Relaxed point defects in MoPd2W3Zn2S16 (Cmm2)

Each is one defect in a periodic cell, named by the atoms that it adds and removes. Nearby atoms may have rearranged, and its site needn't be the most stable one. Unless it was free, the lattice is the bulk crystal's, which may come from another functional.

One Mo vacancy (Mo3Pd8S64W12Zn8), relaxed in r2SCAN+rVV10:
95
Lattice="7.3854 -7.3848 0 -7.3854 -7.3848 0 0 0 -22.5981" pbc="T T T"
Mo -0.174 -7.282 -22.591
Mo 3.59 -3.651 -22.454
S -0.03 -13.726 -21.834
S -5.634 -7.137 -21.525
S 1.723 -10.855 -21.371
S -2.149 -3.602 -21.432
S -1.928 -7.269 -21.27
S 1.6 -7.253 -21.299
S 1.818 -3.562 -21.163
S -2.04 -11.007 -21.129
Pd 3.504 -10.945 -19.869
Pd -0.149 -7.271 -19.754
Pd -7.024 -7.079 -19.673
Pd 3.568 -3.594 -19.618
S 5.751 -7.027 -18.466
S 1.762 -11.057 -18.287
S -2.097 -3.49 -18.335
S 1.625 -7.326 -18.207
S -1.901 -7.235 -18.187
S 1.799 -3.68 -18.068
S -2.064 -10.904 -18.048
S -5.499 -7.472 -17.991
W -0.049 -14.67 -16.95
W 3.543 -10.965 -16.995
W -0.132 -7.29 -16.882
W 3.556 -3.624 -16.747
S 3.476 -9.181 -15.697
S -3.751 -5.369 -15.712
S -0.327 -1.704 -15.688
S -0.012 -12.907 -15.607
S -0.173 -9.091 -15.607
S -0.094 -5.51 -15.577
S 3.631 -5.438 -15.489
S -3.9 -9.241 -15.427
Zn 3.561 -10.973 -14.202
Zn 7.208 -7.339 -14.156
Zn -0.138 -7.313 -14.09
Zn 3.556 -3.672 -13.962
S 1.768 -11.047 -12.695
S -2.034 -3.596 -12.693
S -5.755 -7.398 -12.637
S -1.931 -7.322 -12.585
S 1.651 -7.347 -12.581
S 5.441 -7.274 -12.62
S -2.045 -11.005 -12.452
S 1.764 -3.693 -12.457
W 3.558 -11.031 -11.407
W -0.141 -7.345 -11.294
W 7.239 -7.33 -11.342
W 3.55 -3.672 -11.167
S 3.531 -9.286 -10.069
S -3.8 -5.425 -10.114
S -0.087 -12.958 -10.014
S -0.15 -9.122 -9.998
S -0.131 -5.595 -9.959
S -0.192 -1.711 -10.029
S 3.585 -5.458 -9.879
S -3.87 -9.312 -9.824
Pd 3.583 -11.067 -8.542
Pd 7.27 -7.342 -8.468
Pd -0.125 -7.376 -8.429
Pd 3.559 -3.719 -8.301
S 3.637 -9.322 -6.972
S -3.815 -5.469 -7.018
S -0.02 -1.743 -6.958
S -0.159 -12.988 -6.885
S -0.103 -9.16 -6.903
S -0.116 -5.633 -6.858
S 3.539 -5.496 -6.769
S -3.776 -9.364 -6.732
W 3.586 -11.104 -5.684
W -0.113 -7.413 -5.566
W 7.351 -7.39 -5.611
W 3.56 -3.749 -5.437
S 1.767 -11.082 -4.439
S -5.578 -7.421 -4.369
S -1.91 -7.428 -4.287
S 1.671 -7.414 -4.263
S -2.04 -3.775 -4.349
S -2.033 -11.174 -4.152
S 5.653 -7.592 -4.222
S 1.762 -3.72 -4.135
Zn 0.17 -0.88 -3.003
Zn 3.516 -11.088 -2.887
Zn -0.131 -7.359 -2.767
Zn 3.568 -3.731 -2.634
S 3.489 -9.242 -1.455
S -4.017 -5.437 -1.351
S -0.18 -5.522 -1.322
S -3.81 -9.282 -1.19
S -0.173 -9.109 -1.23
S 3.587 -5.479 -1.098
S -0.023 -1.782 -1.014
S 6.069 -7.781 -0.317
Mo 3.453 -10.99 -0.111
